Relaxed structures: amorphous Ge20Ag10Se50Te20

A learned potential made each cell by melting and quenching, and DFT then relaxed it at 0 K.

A cell of the glass, with its volume free (10 Ag, 20 Ge, 50 Se and 20 Te atoms), relaxed in r2SCAN+rVV10:
100
Lattice="14.2941 0 0 0 14.2941 0 0 0 14.2941" pbc="T T T"
Se 10.329 3.249 0.213
Se 3.673 7.12 0.338
Se 12.226 7.064 0.265
Se 5.833 9.868 0.399
Se 7.386 6.562 0.558
Se 14.266 10.325 0.748
Te 1.162 1.439 0.798
Ge 6.635 4.371 0.982
Se 4.633 1.805 1.413
Se 4.262 4.136 1.391
Ge 2.135 11.11 1.418
Te 0.141 6.454 1.532
Ge 3.923 9.193 1.581
Te 6.989 11.877 1.765
Ag 0.218 3.711 2.078
Se 12.78 13.247 2.306
Ge 11.22 7.506 2.364
Se 9.142 13.826 2.361
Se 7.833 3.067 2.599
Ge 10.2 3.618 2.569
Te 9.023 8.817 2.731
Se 1.969 12.936 3.02
Se 5.168 8.504 3.526
Ge 10.797 12.621 3.485
Se 11.237 5.453 3.636
Se 12.754 8.793 3.64
Te 4.901 1.106 3.916
Se 10.722 1.892 4.146
Ge 10.819 10.136 4.056
Se 14.238 12.767 4.14
Ag 7.269 13.819 4.266
Te 3.358 4.059 4.542
Se 1.978 6.214 4.584
Se 14.278 3.595 4.919
Se 1.8 9.854 4.86
Se 7.307 4.719 4.98
Ge 3.375 8.082 4.972
Se 7.538 11.332 5.169
Ge 6.181 2.705 5.652
Ge 12.1 3.026 5.77
Se 11.037 13.365 5.772
Se 2.108 0.28 6.261
Se 10.839 9.835 6.447
Ge 9.404 11.731 6.463
Se 7.153 0.846 6.657
Ge 0.762 2.126 6.687
Se 4.315 3.542 6.939
Te 8.418 7.724 6.864
Se 10.741 4.59 6.997
Ag 9.706 1.118 7.083
Se 6.58 5.833 7.066
Ge 2.642 10.273 7.057
Se 3.845 8.217 7.304
Se 12.889 1.432 7.37
Te 4.467 12.108 7.515
Te 14.023 6.857 7.711
Se 0.573 10.71 8.228
Se 7.309 9.45 8.315
Se 1.81 3.448 8.452
Ag 11.504 6.969 8.54
Se 9.209 12.532 8.719
Te 3.113 14.149 8.807
Ag 7.714 4.235 8.884
Te 10.16 3.069 9.039
Te 14.108 4.649 9.51
Ge 0.521 8.647 9.474
Ag 10.791 0.238 9.684
Se 9.273 6.794 9.675
Se 5.623 3.02 9.85
Se 10.567 10.927 9.776
Te 6.294 0.585 9.971
Ag 1.384 12.36 10.181
Se 13.321 13.896 10.234
Se 2.616 8.171 10.376
Ge 8.716 9.431 10.369
Te 5.588 6.606 10.964
Se 6.886 11.119 11.016
Ag 1.73 5.829 11.214
Se 0.309 1.832 11.35
Te 13.07 8.931 11.369
Se 4.465 13.948 11.406
Te 8.784 0.599 11.607
Ag 4.208 4.266 11.919
Se 9.655 6.051 11.964
Ag 5.438 9.111 12.148
Te 2.787 10.75 12.073
Te 13.256 12.672 12.466
Ge 7.357 5.714 12.591
Ge 7.998 12.521 12.596
Te 1.735 3.618 13.008
Te 9.454 8.852 12.981
Se 6.756 3.421 13.088
Ge 0.81 9.232 13.081
Ge 13.424 1.675 13.461
Se 11.677 0.062 13.572
Ge 1.544 6.885 13.563
Se 9.799 11.379 13.562
Se 12.458 3.859 13.756
Se 2.861 12.536 13.967
Se 6.537 13.527 14.202

A cell of the glass, with its volume free (10 Ag, 20 Ge, 50 Se and 20 Te atoms), relaxed in r2SCAN+rVV10:
100
Lattice="14.2372 0 0 0 14.2372 0 0 0 14.2372" pbc="T T T"
Se 6.408 4.271 0.044
Se 10.361 2.332 0.099
Ge 4.257 5.318 0.442
Ge 7.68 6.227 0.442
Ge 10.745 6.981 0.419
Se 0.463 8.362 0.362
Te 8.144 10.722 0.434
Ge 2.629 1.966 0.608
Se 10.981 9.359 0.812
Se 6.251 8.007 1.033
Te 3.55 10.318 1.034
Se 9.65 12.607 1.096
Ag 12.479 14.008 1.369
Ag 12.369 3.521 1.54
Se 0.584 1.699 1.747
Ag 6.771 0.635 1.785
Te 0.21 12.051 1.963
Se 9.331 6.062 2.138
Te 8.876 2.269 2.246
Se 4.266 1.927 2.327
Se 3.102 12.438 2.536
Se 3.979 5.911 2.736
Ag 0.402 9.328 2.762
Te 5.8 12.586 2.965
Se 0.876 3.836 3.132
Ge 11.042 9.139 3.225
Te 10.689 0.452 3.415
Se 12.483 7.247 3.423
Ge 3.257 3.782 3.484
Se 8.86 9.04 4.132
Te 12.262 2.652 4.195
Se 6.725 4.676 4.38
Te 5.063 9.43 4.463
Se 11.876 10.964 4.507
Se 0.184 13.25 4.913
Ag 2.671 13.985 5.029
Se 1.247 9.294 5.21
Se 10.465 4.248 5.331
Se 0.904 5.609 5.276
Se 5.222 13.452 5.34
Ge 13.836 7.513 5.378
Te 8.256 2.937 5.513
Se 4.085 3.345 5.69
Ge 9.812 10.613 5.706
Se 8.396 12.459 5.843
Te 4.263 7.39 6.103
Se 2.128 2.098 6.338
Ge 4.735 11.254 6.336
Ge 0.778 11.457 6.272
Ge 6.448 5.951 6.445
Se 8.599 6.943 6.705
Te 10.238 14.092 7.058
Se 12.558 7.244 7.34
Se 2.8 11.889 7.566
Ag 10.371 3.515 7.866
Se 6.933 0.928 7.991
Se 12.26 1.664 8.097
Se 10.017 10.036 8.066
Se 13.457 11.395 8.095
Se 5.987 4.402 8.211
Te 6.374 10.264 8.223
Te 1.278 4.906 8.409
Ge 12.282 9.356 8.378
Ge 2.653 1.489 8.618
Se 1.599 8.834 8.76
Ge 8.587 13.687 9.12
Se 1.047 14.143 9.086
Te 8.697 7.091 9.231
Ge 4.997 0.87 9.298
Te 8.304 4.378 9.549
Ge 2.49 6.823 9.641
Se 4.914 7.033 9.721
Se 2.377 3.344 10.119
Se 5.017 9.338 10.211
Ge 11.716 2.294 10.285
Se 11.39 4.633 10.343
Ag 7.161 11.96 10.38
Se 4.767 13.035 10.596
Se 12.455 8.805 10.724
Ge 0.62 9.017 10.897
Te 9.397 1.255 10.975
Se 5.32 2.375 11.181
Ag 1.318 0.463 11.551
Se 1.235 11.115 11.818
Se 1.638 7.067 11.912
Se 8.786 10.646 11.906
Te 10.96 11.914 11.904
Te 13.325 2.162 12.349
Ge 5.112 0.374 12.375
Ag 10.463 4.38 12.763
Se 9.095 6.799 12.844
Se 13.12 13.947 13.016
Ag 10.213 14.156 13.245
Se 2.954 0.034 13.482
Te 4.377 7.642 13.463
Se 7.065 14.13 13.526
Se 2.587 4.01 13.618
Te 12.827 5.641 14.1
Ge 1.043 10.56 14.147
Se 5.678 11.737 14.158

A cell of the glass, with its volume free (10 Ag, 20 Ge, 50 Se and 20 Te atoms), relaxed in r2SCAN+rVV10:
100
Lattice="14.2954 0 0 0 14.2954 0 0 0 14.2954" pbc="T T T"
Se 1.946 10.678 0.028
Se 1.608 6.726 0.069
Se 9.933 2.194 0.326
Te 7.623 7.283 0.334
Ge 2.119 12.998 0.293
Te 4.011 6.978 1.047
Ag 4.355 10.837 0.982
Ge 0.692 4.776 1.086
Ge 11.563 3.728 1.344
Se 2.335 3.045 1.416
Se 6.812 11.315 1.645
Se 10.496 12.677 1.641
Se 11.266 7.899 1.819
Te 6.775 3.135 2.081
Te 7.577 13.756 2.08
Ag 12.826 11.66 2.21
Se 8.267 5.924 2.328
Ag 4.362 4.577 2.442
Se 0.307 9.725 2.565
Se 2.146 13.433 2.645
Se 12.467 2.003 2.744
Ge 10.697 5.683 2.711
Te 5.232 0.925 2.753
Se 0.011 5.427 3.258
Te 3.569 7.729 3.697
Se 3.955 10.281 3.681
Ge 1.795 11.294 3.663
Ge 13.831 3.261 4.164
Se 13.451 13.439 4.239
Te 7.969 3.2 4.638
Se 10.133 11.496 4.6
Se 1.43 1.903 4.715
Te 13.315 8.791 4.744
Te 3.889 4.135 5.133
Ag 10.29 4.818 5.085
Se 6.993 10.109 5.404
Ge 11.565 13.11 5.544
Se 10.411 0.907 5.666
Te 6.317 5.122 5.865
Te 0.985 12.092 5.996
Se 7.301 13.879 6.119
Ge 8.452 11.792 6.204
Te 4.903 13.054 6.283
Te 12.706 4.179 6.365
Te 9.11 7.689 6.46
Se 4.771 7.646 6.726
Ge 0.618 8.736 6.811
Se 2.458 10.128 7.084
Te 1.486 2.238 7.235
Ge 11.926 1.835 7.257
Ge 6.817 8.709 7.348
Se 9.244 5.407 7.515
Se 1.191 6.558 7.616
Se 13.878 0.602 7.886
Se 11.747 12.596 7.904
Se 13.175 9.612 8.303
Se 9.659 11.482 8.339
Te 8.44 2.514 8.421
Ge 3.308 7.019 8.546
Ag 10.582 8.919 8.506
Ge 4.785 13.735 8.783
Se 4.883 1.831 8.93
Se 11.379 6.409 8.932
Se 6.791 10.293 9.099
Se 3.977 4.875 9.249
Se 10.781 1.972 9.397
Se 2.963 12.608 9.738
Se 7.205 6.625 10.132
Se 6.778 13.353 10.083
Ge 6.893 1.443 10.215
Se 0.32 2.527 10.421
Ag 12.074 3.942 10.465
Ag 2.003 0.549 10.558
Se 3.603 8.208 10.602
Te 0.04 9.528 10.557
Se 12.94 6.389 10.797
Ge 4.941 6.237 10.932
Ge 7.549 8.859 10.889
Te 14.134 12.164 11.318
Te 10.105 9.223 11.397
Ag 4.64 11.606 11.571
Se 1.519 3.871 11.963
Se 7.532 2.31 12.277
Ge 11.155 6.976 12.365
Se 4.006 1.433 12.477
Se 8.845 12.481 12.533
Se 10.103 4.921 12.562
Se 6.258 9.745 12.677
Ag 7.573 5.097 12.849
Se 5.019 5.176 12.983
Se 11.353 1.089 13.086
Ge 2.011 2.133 13.511
Se 12.766 11.72 13.481
Te 4.546 13.478 13.645
Ag 7.537 0.167 13.701
Se 0.49 0.285 13.724
Ge 10.84 13.127 13.702
Se 13.229 4.1 13.945
Se 12.527 7.825 14.149
Ge 8.383 10.485 14.059

A cell of the glass, with its volume free (10 Ag, 20 Ge, 50 Se and 20 Te atoms), relaxed in r2SCAN+rVV10:
100
Lattice="14.3159 0 0 0 14.3159 0 0 0 14.3159" pbc="T T T"
Se 10.861 10.249 0.229
Se 13.036 4.241 0.5
Se 8.586 7.579 0.513
Ag 0.933 12.958 0.674
Ge 7.651 4.565 0.806
Se 7.545 2.118 0.959
Te 10.805 2.968 1.028
Te 3.73 12.941 1.038
Ge 5.092 7.354 1.326
Se 5.675 5.159 1.993
Se 14.171 10.953 2.009
Ge 11.771 11.437 1.978
Se 9.615 5.081 2.134
Se 11.088 13.667 2.24
Se 8.64 9.259 2.32
Se 14.165 0.786 2.497
Se 3.907 1.5 2.618
Te 2.944 7.944 2.58
Se 6.206 9.093 2.621
Ge 13.902 4.745 2.662
Se 1.91 4.297 2.856
Se 13.576 7.078 2.858
Ge 1.725 2.004 3.376
Se 6.693 13.459 3.374
Se 2.977 12.344 3.647
Ag 10.056 8.041 4.226
Se 11.421 10.579 4.245
Ge 4.522 14.1 4.186
Se 12.486 3.876 4.347
Ge 13.809 10.87 4.403
Ge 13.26 1.63 4.649
Ge 8.229 1.904 4.696
Ag 4.68 8.256 4.656
Te 8.449 5.78 4.812
Te 5.633 3.148 5.2
Ge 13.793 7.228 5.247
Ag 4.443 11.081 5.345
Se 7.839 13.882 5.366
Se 11.399 0.611 5.539
Se 0.794 9.218 5.482
Se 0.233 12.774 5.592
Se 1.12 1.68 5.675
Te 6.732 9.778 5.824
Se 11.655 7.314 6.195
Ge 10.554 4.617 6.401
Te 4.44 0.706 6.613
Te 1.112 5.571 6.58
Te 3.699 6.553 6.585
Se 8.846 2.573 7.089
Se 7.251 6.325 7.088
Te 12.477 12.89 7.243
Ge 6.899 3.974 7.322
Te 3.647 12.312 7.718
Se 13.524 3.224 8.038
Ge 6.83 10.25 8.327
Se 9.266 10.483 8.436
Te 9.403 13.01 8.464
Te 13.78 10.552 8.63
Ge 1.753 3.167 8.691
Te 3.316 8.342 8.685
Ag 12.911 0.686 9.021
Se 10.153 4.937 8.969
Se 5.737 12.212 9.198
Se 13.412 6.879 9.49
Ag 1.413 12.277 9.457
Te 5.737 4.106 9.602
Ge 12.443 4.693 9.567
Se 1.409 0.788 9.704
Se 5.672 1.54 9.772
Te 5.775 8.365 9.87
Te 9.288 7.4 10.138
Se 1.615 4.737 10.603
Te 10.914 1.339 10.891
Ge 11.752 7.926 10.856
Se 9.024 13.418 10.931
Te 12.539 10.425 11.109
Se 8.371 9.609 11.461
Se 12.449 3.522 11.629
Ag 12.917 13.943 11.693
Ge 2.025 0.243 11.916
Ge 5.496 1.578 12.135
Se 0.754 12.622 12.319
Se 4.282 13.842 12.398
Ag 10.447 11.858 12.527
Ge 2.401 3.91 12.613
Ag 10.273 4.279 12.777
Se 1.305 7.501 12.804
Se 7.7 1.378 13.04
Se 4.748 3.642 12.996
Se 8.047 5.444 12.98
Se 11.858 6.986 13.029
Se 5.117 7.695 13.274
Ge 7.185 8.918 13.383
Se 1.573 1.859 13.619
Se 13.695 8.186 13.901
Te 11.115 0.028 14.013
Se 6.497 11.149 13.968
Ag 13.381 1.506 14.172
Se 2.096 5.728 14.168
Se 4.17 10.706 14.213

A cell of the glass, with its volume free (10 Ag, 20 Ge, 50 Se and 20 Te atoms), relaxed in r2SCAN+rVV10:
100
Lattice="14.1889 0 0 0 14.1889 0 0 0 14.1889" pbc="T T T"
Ge 8.23 4.526 0.235
Se 6.969 8.44 0.249
Se 10.058 6.006 0.432
Ge 4.995 13.818 0.618
Ge 13.779 13.798 0.827
Ge 8.914 2.293 0.928
Te 11.468 2.622 0.908
Te 3.671 2.951 0.948
Ge 1.769 8.395 0.878
Se 11.398 14.135 0.878
Te 1.185 4.653 0.956
Se 6.136 11.859 1.307
Ag 12.207 10.504 1.419
Ag 8.937 10.224 1.495
Se 6.567 4.98 1.938
Se 2.78 6.477 1.96
Ag 11.462 5.169 2.447
Se 4.415 0.89 2.527
Ag 9.353 7.477 2.545
Se 1.033 9.828 2.635
Se 11.949 8.2 2.72
Se 3.164 10.838 2.825
Se 8.105 1.487 3.01
Te 0.631 13.551 3.191
Te 11.917 12.373 3.518
Te 5.064 9.092 3.605
Ge 7.551 3.672 3.716
Te 14.017 2.118 4.001
Te 9.327 11.07 4.016
Se 7.441 7.556 4.277
Te 2.666 3.438 4.5
Se 11.298 1.33 4.65
Se 13.038 4.726 4.55
Se 9.393 4.954 4.588
Te 5.677 12.821 4.554
Te 1.467 7.364 4.733
Ge 11.169 9.275 4.674
Ge 11.151 3.556 5.401
Se 12.859 10.812 5.374
Se 6.025 3.956 5.495
Se 1.854 11.424 5.857
Se 2.795 5.55 6.039
Se 6.975 0.023 6.231
Se 3.177 1.557 6.242
Ag 13.255 0.8 6.349
Ge 4.184 11.605 6.35
Ge 8.201 8.188 6.446
Te 4.772 9.045 6.448
Se 10.579 7.884 6.507
Ge 5.569 1.917 6.652
Se 0.573 8.493 6.929
Se 7.573 10.384 7.208
Te 9.806 11.645 7.476
Se 11.165 3.844 7.795
Se 7.285 6.394 7.78
Se 13.598 6.652 7.914
Se 13.377 2.989 7.981
Ge 1.528 12.155 8.096
Se 13.675 13.342 8.214
Te 3.951 13.147 8.46
Ag 1.288 4.827 8.576
Se 3.843 3.955 8.749
Se 8.443 1.426 9.001
Se 6.175 2.429 8.952
Se 2.912 7.248 9.165
Te 4.531 9.224 9.664
Ge 6.378 7.268 9.791
Se 1.17 10.584 9.833
Se 9.606 11.934 10.016
Se 1.268 0.689 10.078
Ge 13.257 7.362 10.18
Ge 13.107 11.511 10.167
Te 7.602 13.485 10.19
Ge 13.497 2.094 10.269
Ge 4.424 5.679 10.26
Se 11.849 9.241 10.315
Se 8.484 7.964 10.732
Se 11.483 1.052 10.797
Se 2.802 2.193 11.24
Te 12.03 5.351 11.299
Te 0.423 4.168 11.407
Ag 9.339 2.497 11.461
Se 1.107 7.532 11.5
Se 6.226 10.924 11.854
Se 7.715 4.421 12.135
Ag 12.399 13.214 12.078
Se 3.794 5.422 12.475
Ge 8.049 9.471 12.487
Ag 5.406 3.445 12.91
Ag 12.018 9.426 12.984
Se 6.203 0.883 13.101
Se 9.802 10.817 13.306
Ge 2.391 1.343 13.429
Se 3.161 9.471 13.395
Se 8.512 0.532 13.523
Se 3.043 13.25 13.583
Te 13.849 7.411 13.744
Te 13.957 11.594 13.657
Se 0.08 1.623 13.803
Ge 5.369 10.159 13.964

A cell of the glass, with its volume free (10 Ag, 20 Ge, 50 Se and 20 Te atoms), relaxed in r2SCAN+rVV10:
100
Lattice="14.1205 0 0 0 14.1205 0 0 0 14.1205" pbc="T T T"
Se 1.876 8.028 0.584
Ge 1.88 10.396 0.708
Ge 10.208 2.492 0.762
Se 9.399 0.155 0.893
Se 11.558 5.965 0.906
Ag 8.909 8.278 1.204
Se 10.777 10.11 1.201
Te 1.933 0.426 1.285
Te 4.847 7.339 1.319
Se 3.99 11.278 1.336
Se 0.666 4.464 1.614
Se 8.494 3.778 1.965
Se 0.21 11.019 2.238
Ag 7.928 12.085 2.278
Se 7.177 6.786 2.442
Ge 12.503 4.427 2.45
Se 11.799 2.206 2.59
Se 6.032 13.87 2.636
Ge 1.657 2.59 2.684
Se 3.982 3.084 2.666
Ge 4.517 9.48 2.819
Se 12.118 8.361 3.028
Se 10.527 11.7 2.992
Ge 2.423 6.756 3.07
Ge 1.231 12.943 3.185
Te 7.26 2.362 3.756
Se 6.555 10.173 3.905
Se 13.403 13.91 4.132
Se 4.168 4.822 4.276
Se 2.92 8.831 4.409
Ge 11.514 10.096 4.529
Ge 7.059 7.907 4.589
Te 13.826 7.176 4.713
Ge 4.993 13.559 4.682
Se 12.496 5.008 4.774
Se 2.921 12.295 4.819
Te 9.106 0.502 4.93
Se 1.105 2.039 4.944
Se 8.089 4.466 5.27
Se 9.212 7.474 5.483
Se 13.599 10.552 5.678
Se 4.76 1.557 5.78
Te 2.195 4.2 5.947
Se 5.375 7.077 6.129
Se 9.838 9.659 6.217
Se 6.21 12.419 6.416
Ge 13.183 12.947 6.39
Te 10.349 2.579 6.503
Se 10.7 12.616 6.57
Te 6.598 5.019 7.226
Se 12.469 1.46 7.383
Te 1.694 13.418 7.481
Ge 5.574 0.257 7.611
Ag 12.647 9.225 7.709
Te 1.459 7.025 7.861
Se 11.74 6.874 8.072
Ag 3.369 3.055 8.233
Ag 1.252 9.673 8.573
Se 3.821 10.418 8.833
Te 7.292 1.771 8.924
Te 10.395 13.838 8.946
Ag 13.722 5.427 9.129
Se 3.81 13.917 9.088
Te 11.561 3.603 9.338
Te 3.635 6.281 9.415
Se 7.317 8.024 9.357
Se 1.1 2.558 9.578
Ge 5.04 8.632 9.687
Te 13.291 11.205 9.675
Se 5.36 3.035 10.038
Te 0.45 13.981 9.96
Se 9.329 11.669 10.051
Se 7.008 12.014 10.133
Te 11.106 7.546 10.428
Se 10.262 5.116 11.02
Ag 2.485 9.946 11.082
Ge 12.037 0.437 11.419
Se 9.726 1.489 11.463
Ge 1.148 3.285 11.813
Ge 7.264 7.68 11.767
Te 0.213 5.735 11.895
Se 5.234 9.045 12.042
Te 2.665 7.198 12.057
Ge 4.913 1.853 12.162
Ge 13.276 10.951 12.278
Ge 6.737 12.834 12.401
Se 4.461 13.639 12.371
Se 6.937 5.565 12.627
Se 9.326 8.489 12.638
Ag 9.654 11.306 12.845
Se 1.495 11.588 12.778
Ge 8.16 0.61 13.059
Se 3.186 3.226 13.101
Ag 11.52 4.1 13.14
Se 12.701 8.883 13.085
Se 11.878 12.72 13.131
Te 13.387 2.071 13.153
Se 6.662 2.401 13.656
Se 7.257 11.173 13.936
Ag 9.134 5.683 14
